Relaxed structures: Fm-3m KBr(100) on P21/c HfO2(11-1)

4 cells of KBr(100) on 2 of HfO2(11-1), with [001] along [101]; the film is strained by +2.7% and −0.9% in the plane and +0.1% along its normal. The learned potential PET-MAD placed the film on the substrate, for up to three pairs of terminations. DFT then relaxed up to 6 Å on each side of the interface, with the rest of the substrate held and the rest of the film rigid, and the same atoms of each slab alone.

The interface (24 Br, 48 Hf, 24 K and 96 O atoms), relaxed in r2SCAN+rVV10:
192
Lattice="6.7011 0 0 -0.268 13.0119 0 0 0 50.4" pbc="T T F"
O 4.355 2.137 6.88
O 0.871 8.643 6.88
O 1.393 1.304 7.326
O 4.61 7.81 7.326
O 6.086 4.485 7.425
O 2.601 10.991 7.425
O 5.948 0.157 7.83
Hf 6.097 2.254 7.775
O 2.463 6.662 7.83
Hf 2.613 8.76 7.775
O 3.078 4.288 7.988
Hf 4.458 5.872 8.049
O 6.294 10.794 7.988
Hf 0.974 12.378 8.049
Hf 2.988 2.244 8.311
Hf 1.156 5.16 8.336
Hf 6.205 8.75 8.311
Hf 4.373 11.666 8.336
O 3.2 0.106 8.834
O 6.416 6.612 8.834
O 1.008 3.191 9.038
O 4.224 9.697 9.038
O 4.912 2.402 9.37
O 1.428 8.909 9.37
O 4.22 6.134 10.011
O 0.735 12.64 10.011
O 1.455 5.437 10.393
O 4.672 11.943 10.393
O 2.738 2.02 10.611
O 5.955 8.526 10.611
Hf 6.169 6.36 10.935
Hf 2.684 12.866 10.935
O 5.993 4.32 11.09
O 2.509 10.826 11.09
Hf 1.229 3.392 11.174
Hf 4.445 9.898 11.174
Hf 4.686 2.76 11.363
Hf 1.202 9.266 11.363
O 6.627 1.845 11.477
O 3.143 8.351 11.477
Hf 2.943 6.339 11.641
Hf 6.16 12.845 11.641
O 3.189 4.167 11.939
O 6.406 10.673 11.939
O 4.451 0.744 12.148
O 0.967 7.249 12.148
O 4.879 6.458 12.518
O 1.394 12.964 12.518
O 1.018 3.814 13.188
O 4.235 10.32 13.188
O 4.93 3.023 13.558
O 1.446 9.529 13.558
O 2.709 6.116 13.767
O 5.926 12.622 13.767
Hf 2.956 3.932 14.076
Hf 6.173 10.438 14.076
O 2.761 1.908 14.217
O 5.977 8.414 14.217
Hf 4.698 1.02 14.336
Hf 1.214 7.525 14.336
Hf 1.467 0.35 14.508
Hf 4.683 6.856 14.508
O -0.08 5.967 14.627
O 3.136 12.473 14.627
Hf 6.426 3.943 14.768
Hf 2.941 10.449 14.768
O -0.029 1.759 15.077
O 3.188 8.265 15.077
O 4.452 4.853 15.286
O 0.967 11.358 15.286
O 1.662 4.062 15.657
O 4.879 10.568 15.657
O 4.503 1.417 16.326
O 1.018 7.923 16.326
O 1.714 0.626 16.697
O 4.93 7.132 16.697
O 6.194 3.72 16.905
O 2.709 10.225 16.905
Hf 6.441 1.535 17.215
Hf 2.956 8.041 17.215
O 2.761 6.017 17.355
O 5.977 12.523 17.355
Hf 4.698 5.129 17.475
Hf 1.214 11.635 17.475
Hf 1.467 4.459 17.646
Hf 4.683 10.965 17.646
O 3.404 3.57 17.766
O -0.08 10.076 17.766
Hf 3.209 1.546 17.906
Hf 6.426 8.052 17.906
O -0.029 5.868 18.216
O 3.188 12.374 18.216
O 1.235 2.456 18.424
O 4.452 8.962 18.424
O 5.147 1.665 18.795
O 1.662 8.171 18.795
O 4.503 5.526 19.464
O 1.018 12.032 19.464
O 1.696 4.734 19.825
O 4.922 11.261 19.861
O 6.189 7.832 20.043
O 2.975 1.306 20.05
Hf 6.437 5.648 20.328
Hf 2.945 12.155 20.368
O 6.229 3.635 20.511
O 2.75 10.142 20.494
Hf 1.477 2.718 20.611
Hf 4.683 9.234 20.631
Hf 4.933 2.087 20.802
Hf 1.458 8.596 20.792
O 0.169 1.162 20.899
O 3.387 7.673 20.87
Hf 3.197 5.638 21.017
Hf 6.446 12.148 21.07
O 3.423 3.461 21.347
O -0.057 9.97 21.374
O 4.711 0.048 21.624
O 1.228 6.556 21.555
O 5.141 5.896 21.907
O 1.691 12.327 22.015
O 1.256 3.066 22.597
O 4.455 9.573 22.642
O 1.707 8.752 22.914
O 5.133 2.328 22.954
O 2.965 5.365 23.101
O 6.184 11.892 23.181
Hf 3.158 3.238 23.629
Hf 1.534 6.811 23.614
Hf 6.442 9.738 23.577
Hf 4.992 0.328 23.672
O 3.046 1.19 23.896
O 0.205 5.28 23.876
Hf 4.96 6.129 23.856
O 6.348 7.701 24.031
Hf 1.428 12.612 24.035
Hf 0.014 3.253 24.154
Hf 3.322 9.681 24.318
O 3.467 11.867 24.374
O 0.092 1.049 24.493
O 3.364 7.453 24.492
O 4.734 4.247 24.635
O 1.344 10.59 24.551
O 1.793 3.395 25.092
O 5.156 9.913 25.095
K 3.48 5.288 27.04
Br 4.558 2.095 27.137
Br 0.134 5.769 27.148
K -0.171 8.979 27.135
K 4.2 11.927 27.147
Br 0.893 12.299 27.102
Br 3.02 8.943 27.225
K 1.15 2.363 27.389
Br 3.725 5.524 30.337
K 4.128 2.275 30.405
K 0.374 5.625 30.384
K 3.595 8.791 30.42
Br 0.235 8.876 30.423
Br 3.879 12.04 30.414
K 0.535 12.106 30.393
Br 0.755 2.358 30.516
K 0.572 2.316 33.675
Br 3.923 2.316 33.675
Br 0.505 5.569 33.675
K 3.856 5.569 33.675
K 0.438 8.822 33.675
Br 3.789 8.822 33.675
Br 0.371 12.075 33.675
K 3.722 12.075 33.675
Br 0.572 2.316 36.951
K 3.923 2.316 36.951
K 0.505 5.569 36.951
Br 3.856 5.569 36.951
Br 0.438 8.822 36.951
K 3.789 8.822 36.951
K 0.371 12.075 36.951
Br 3.722 12.075 36.951
K 0.585 2.323 40.232
Br 3.917 2.314 40.221
Br 0.5 5.567 40.221
K 3.868 5.576 40.232
K 0.451 8.829 40.232
Br 3.783 8.82 40.221
Br 0.366 12.073 40.221
K 3.734 12.082 40.232
Br 0.574 2.313 43.503
K 3.925 2.315 43.484
K 0.507 5.568 43.484
Br 3.857 5.566 43.503
Br 0.44 8.819 43.503
K 3.791 8.821 43.484
K 0.373 12.074 43.484
Br 3.723 12.072 43.503

The strained slab of Fm-3m KBr(100) alone (24 Br and 24 K atoms), relaxed in r2SCAN+rVV10:
48
Lattice="6.7011 0 0 -0.268 13.0119 0 0 0 30.24" pbc="T T F"
Br 3.936 2.313 6.93
Br 0.521 5.571 6.935
Br 3.805 8.821 6.94
Br 0.382 12.073 6.931
K 0.586 2.315 6.952
K 3.875 5.561 6.97
K 0.451 8.818 6.962
K 3.734 12.065 6.964
Br 0.577 2.305 10.212
K 3.928 2.301 10.201
K 0.519 5.555 10.204
Br 3.869 5.555 10.218
Br 0.451 8.809 10.219
K 3.803 8.809 10.202
K 0.378 12.061 10.199
Br 3.728 12.063 10.219
K 0.576 2.303 13.482
Br 3.926 2.303 13.482
Br 0.509 5.556 13.482
K 3.859 5.556 13.482
K 0.442 8.809 13.482
Br 3.792 8.809 13.482
Br 0.375 12.062 13.482
K 3.725 12.062 13.482
Br 0.576 2.303 16.758
K 3.926 2.303 16.758
K 0.509 5.556 16.758
Br 3.859 5.556 16.758
Br 0.442 8.809 16.758
K 3.792 8.809 16.758
K 0.375 12.062 16.758
Br 3.725 12.062 16.758
K 0.588 2.311 20.039
Br 3.921 2.302 20.028
Br 0.504 5.555 20.028
K 3.872 5.564 20.039
K 0.454 8.817 20.039
Br 3.787 8.808 20.028
Br 0.37 12.061 20.028
K 3.738 12.07 20.039
Br 0.577 2.301 23.31
K 3.928 2.303 23.292
K 0.511 5.556 23.292
Br 3.861 5.554 23.31
Br 0.443 8.807 23.31
K 3.794 8.809 23.292
K 0.377 12.062 23.292
Br 3.727 12.06 23.31
